Relaxed surfaces of Mg14InPb (P4/mmm)

Miller indices refer to the conventional cell with roughly a = 6.4 Å, c = 9.1 Å. A slab's termination, or an adsorbate's site, needn't be the most stable one. Unless it was free, the lattice is the bulk crystal's, which may come from another functional.

A (101) slab (2 In, 28 Mg and 2 Pb atoms), relaxed in RPBE with the first 16 atoms held:
32
Lattice="6.4632 0 0 0 11.2727 0 0 0 22.3864" pbc="T T F"
Mg 1.613 0.982 5.905
Mg 4.85 0.982 5.905
Mg 3.232 3.792 5.899
Mg 1.623 6.609 5.941
Mg 4.84 6.609 5.941
Mg 3.232 9.42 5.931
In 0 3.792 5.961
Mg 0 9.431 5.973
Mg 0 1.931 8.629
Pb 3.232 1.931 8.629
Mg 1.602 4.771 8.627
Mg 4.862 4.771 8.627
Mg 0 7.567 8.629
Mg 3.232 7.567 8.629
Mg 1.602 10.364 8.631
Mg 4.862 10.364 8.631
Mg 3.232 0.032 11.333
In 0 0.077 11.272
Mg 1.607 2.889 11.314
Mg 4.856 2.889 11.314
Mg 0 5.696 11.285
Mg 3.232 5.688 11.292
Mg 1.625 8.523 11.3
Mg 4.838 8.523 11.3
Mg 0 9.484 13.932
Mg 1.594 1.026 13.958
Mg 4.869 1.026 13.958
Mg 0 3.836 14.006
Mg 3.232 3.819 13.953
Mg 1.596 6.627 13.958
Mg 4.868 6.627 13.958
Pb 3.232 9.442 14.053

A (101) slab (2 In, 28 Mg and 2 Pb atoms), relaxed in RPBE with the first 16 atoms held:
32
Lattice="6.4632 0 0 0 11.2727 0 0 0 22.3864" pbc="T T F"
Mg 1.597 1.04 5.948
Mg 4.866 1.04 5.948
Mg 0 3.852 5.894
Mg 1.596 6.646 5.947
Mg 4.867 6.646 5.947
Pb 3.232 9.458 5.888
Mg 3.232 3.836 5.952
Mg 0 9.494 5.973
In 0 0.078 8.61
Mg 3.232 0.078 8.61
Mg 1.602 2.901 8.589
Mg 4.862 2.901 8.589
Mg 0 5.714 8.61
Mg 3.232 5.714 8.61
Mg 1.602 8.527 8.631
Mg 4.862 8.527 8.631
Mg 0 1.954 11.292
Pb 3.232 1.958 11.293
Mg 1.599 4.773 11.277
Mg 4.864 4.773 11.277
Mg 0 7.58 11.298
Mg 3.232 7.581 11.264
Mg 1.606 10.381 11.279
Mg 4.857 10.381 11.279
Mg 0 9.447 13.938
Mg 1.613 0.996 14.011
Mg 4.85 0.996 14.011
In 0 3.807 13.953
Mg 3.232 3.808 14.014
Mg 1.626 6.622 13.964
Mg 4.838 6.622 13.964
Mg 3.232 9.431 13.974

A (101) slab with Cl added as an adsorbate (1 Cl, 2 In, 28 Mg and 2 Pb atoms), relaxed in RPBE with the first 16 atoms held:
33
Lattice="6.4632 0 0 0 11.2727 0 0 0 22.3864" pbc="T T F"
Mg 1.597 1.04 5.948
Mg 4.866 1.04 5.948
Mg 0 3.852 5.894
Mg 1.596 6.646 5.947
Mg 4.867 6.646 5.947
Pb 3.232 9.458 5.888
Mg 3.232 3.836 5.952
Mg 0 9.494 5.973
In 0 0.078 8.61
Mg 3.232 0.078 8.61
Mg 1.602 2.901 8.589
Mg 4.862 2.901 8.589
Mg 0 5.714 8.61
Mg 3.232 5.714 8.61
Mg 1.602 8.527 8.631
Mg 4.862 8.527 8.631
Mg 1.608 4.78 11.24
Mg 4.855 4.78 11.24
Mg 3.232 7.557 11.239
Mg 0 1.953 11.281
Mg 0 7.568 11.29
Mg 1.612 10.355 11.279
Mg 4.851 10.355 11.279
Pb 3.232 1.942 11.371
In 0 3.874 13.809
Mg 1.62 6.628 13.907
Mg 4.843 6.628 13.907
Mg 3.232 9.354 13.878
Mg 1.53 0.922 14.007
Mg 4.933 0.922 14.007
Mg 3.232 3.93 14.003
Mg 0 9.41 13.961
Cl 3.232 1.944 15.674

A (101) slab with Cl added as an adsorbate (1 Cl, 2 In, 28 Mg and 2 Pb atoms), relaxed in RPBE with the first 16 atoms held:
33
Lattice="6.4632 0 0 0 11.2727 0 0 0 22.3864" pbc="T T F"
Mg 1.613 0.982 5.905
Mg 4.85 0.982 5.905
Mg 3.232 3.792 5.899
Mg 1.623 6.609 5.941
Mg 4.84 6.609 5.941
Mg 3.232 9.42 5.931
In 0 3.792 5.961
Mg 0 9.431 5.973
Mg 0 1.931 8.629
Pb 3.232 1.931 8.629
Mg 1.602 4.771 8.627
Mg 4.862 4.771 8.627
Mg 0 7.567 8.629
Mg 3.232 7.567 8.629
Mg 1.602 10.364 8.631
Mg 4.862 10.364 8.631
Mg 3.232 0.034 11.331
In 0 0.08 11.33
Mg 1.599 2.897 11.314
Mg 4.864 2.897 11.314
Mg 0 5.725 11.252
Mg 3.232 5.689 11.276
Mg 1.617 8.53 11.264
Mg 4.846 8.53 11.264
Mg 0 3.916 13.916
Mg 1.599 6.623 13.909
Mg 4.864 6.623 13.909
Mg 0 9.381 13.944
Pb 3.232 9.38 13.928
Mg 1.674 1.108 13.969
Mg 4.789 1.108 13.969
Mg 3.232 3.854 13.968
Cl 0 0.05 15.658

A (101) slab with Cl added as an adsorbate (1 Cl, 2 In, 28 Mg and 2 Pb atoms), relaxed in RPBE with the first 16 atoms held:
33
Lattice="6.4632 0 0 0 11.2727 0 0 0 22.3864" pbc="T T F"
Mg 1.613 0.982 5.905
Mg 4.85 0.982 5.905
Mg 3.232 3.792 5.899
Mg 1.623 6.609 5.941
Mg 4.84 6.609 5.941
Mg 3.232 9.42 5.931
In 0 3.792 5.961
Mg 0 9.431 5.973
Mg 0 1.931 8.629
Pb 3.232 1.931 8.629
Mg 1.602 4.771 8.627
Mg 4.862 4.771 8.627
Mg 0 7.567 8.629
Mg 3.232 7.567 8.629
Mg 1.602 10.364 8.631
Mg 4.862 10.364 8.631
In 0.001 0.077 11.24
Mg 3.232 0.024 11.295
Mg 1.603 2.885 11.286
Mg 4.862 2.886 11.287
Mg 0.001 5.71 11.326
Mg 3.232 5.685 11.255
Mg 1.609 8.528 11.312
Mg 4.856 8.528 11.311
Mg 1.601 1.02 13.917
Mg 4.865 1.02 13.917
Mg 0.001 3.779 13.91
Mg 3.233 3.795 13.923
Pb 3.233 9.504 13.947
Mg 1.647 6.58 13.96
Mg 4.818 6.58 13.959
Mg 0.001 9.542 13.99
Cl 0.002 7.581 15.706

A (101) slab with OH added as an adsorbate (1 H, 2 In, 28 Mg, 1 O and 2 Pb atoms), relaxed in RPBE with the first 16 atoms held:
34
Lattice="6.4632 0 0 0 11.2727 0 0 0 22.3864" pbc="T T F"
Mg 1.597 1.04 5.948
Mg 4.866 1.04 5.948
Mg 0 3.852 5.894
Mg 1.596 6.646 5.947
Mg 4.867 6.646 5.947
Pb 3.232 9.458 5.888
Mg 3.232 3.836 5.952
Mg 0 9.494 5.973
In 0 0.078 8.61
Mg 3.232 0.078 8.61
Mg 1.602 2.901 8.589
Mg 4.862 2.901 8.589
Mg 0 5.714 8.61
Mg 3.232 5.714 8.61
Mg 1.602 8.527 8.631
Mg 4.862 8.527 8.631
Mg 1.608 4.784 11.247
Mg 4.855 4.784 11.247
Mg 3.232 7.558 11.243
Pb 3.232 1.947 11.269
Mg 0 1.962 11.291
Mg 0 7.574 11.3
Mg 1.617 10.359 11.29
Mg 4.846 10.359 11.29
In 0 3.886 13.836
Mg 1.625 6.611 13.914
Mg 4.838 6.611 13.915
Mg 3.232 9.347 13.896
Mg 1.571 0.973 13.995
Mg 4.892 0.973 13.996
Mg 3.232 3.845 13.969
Mg 0 9.443 13.977
O 3.232 1.935 14.903
H 3.232 1.943 15.879

A (101) slab with OH added as an adsorbate (1 H, 2 In, 28 Mg, 1 O and 2 Pb atoms), relaxed in RPBE with the first 16 atoms held:
34
Lattice="6.4632 0 0 0 11.2727 0 0 0 22.3864" pbc="T T F"
Mg 1.613 0.982 5.905
Mg 4.85 0.982 5.905
Mg 3.232 3.792 5.899
Mg 1.623 6.609 5.941
Mg 4.84 6.609 5.941
Mg 3.232 9.42 5.931
In 0 3.792 5.961
Mg 0 9.431 5.973
Mg 0 1.931 8.629
Pb 3.232 1.931 8.629
Mg 1.602 4.771 8.627
Mg 4.862 4.771 8.627
Mg 0 7.567 8.629
Mg 3.232 7.567 8.629
Mg 1.602 10.364 8.631
Mg 4.862 10.364 8.631
In 0 0.075 11.238
Mg 3.231 0.03 11.341
Mg 1.594 2.892 11.326
Mg 4.869 2.892 11.326
Mg 0 5.725 11.261
Mg 3.231 5.686 11.288
Mg 1.614 8.528 11.272
Mg 4.849 8.528 11.272
Mg -0.001 3.927 13.937
Mg 1.594 6.639 13.918
Mg 4.868 6.639 13.918
Mg -0.001 9.462 13.916
Mg 1.631 1.066 13.961
Mg 4.83 1.066 13.962
Mg 3.231 3.825 13.987
Pb 3.231 9.371 13.967
O 0 0.071 14.884
H 0 0.058 15.86

A (101) slab with OH added as an adsorbate (1 H, 2 In, 28 Mg, 1 O and 2 Pb atoms), relaxed in RPBE with the first 16 atoms held:
34
Lattice="6.4632 0 0 0 11.2727 0 0 0 22.3864" pbc="T T F"
Mg 1.613 0.982 5.905
Mg 4.85 0.982 5.905
Mg 3.232 3.792 5.899
Mg 1.623 6.609 5.941
Mg 4.84 6.609 5.941
Mg 3.232 9.42 5.931
In 0 3.792 5.961
Mg 0 9.431 5.973
Mg 0 1.931 8.629
Pb 3.232 1.931 8.629
Mg 1.602 4.771 8.627
Mg 4.862 4.771 8.627
Mg 0 7.567 8.629
Mg 3.232 7.567 8.629
Mg 1.602 10.364 8.631
Mg 4.862 10.364 8.631
Mg 3.232 0.028 11.299
In 0 0.069 11.253
Mg 1.602 2.882 11.298
Mg 4.861 2.882 11.298
Mg 0 5.701 11.309
Mg 3.232 5.693 11.274
Mg 1.613 8.528 11.287
Mg 4.85 8.528 11.287
Mg 1.596 1.004 13.926
Mg 4.868 1.004 13.926
Mg 0 3.774 13.93
Mg 3.232 3.822 13.95
Mg 1.609 6.625 13.975
Mg 4.854 6.625 13.975
Mg 0 9.476 13.979
Pb 3.232 9.502 13.959
O 0 7.599 14.968
H 0 7.613 15.942
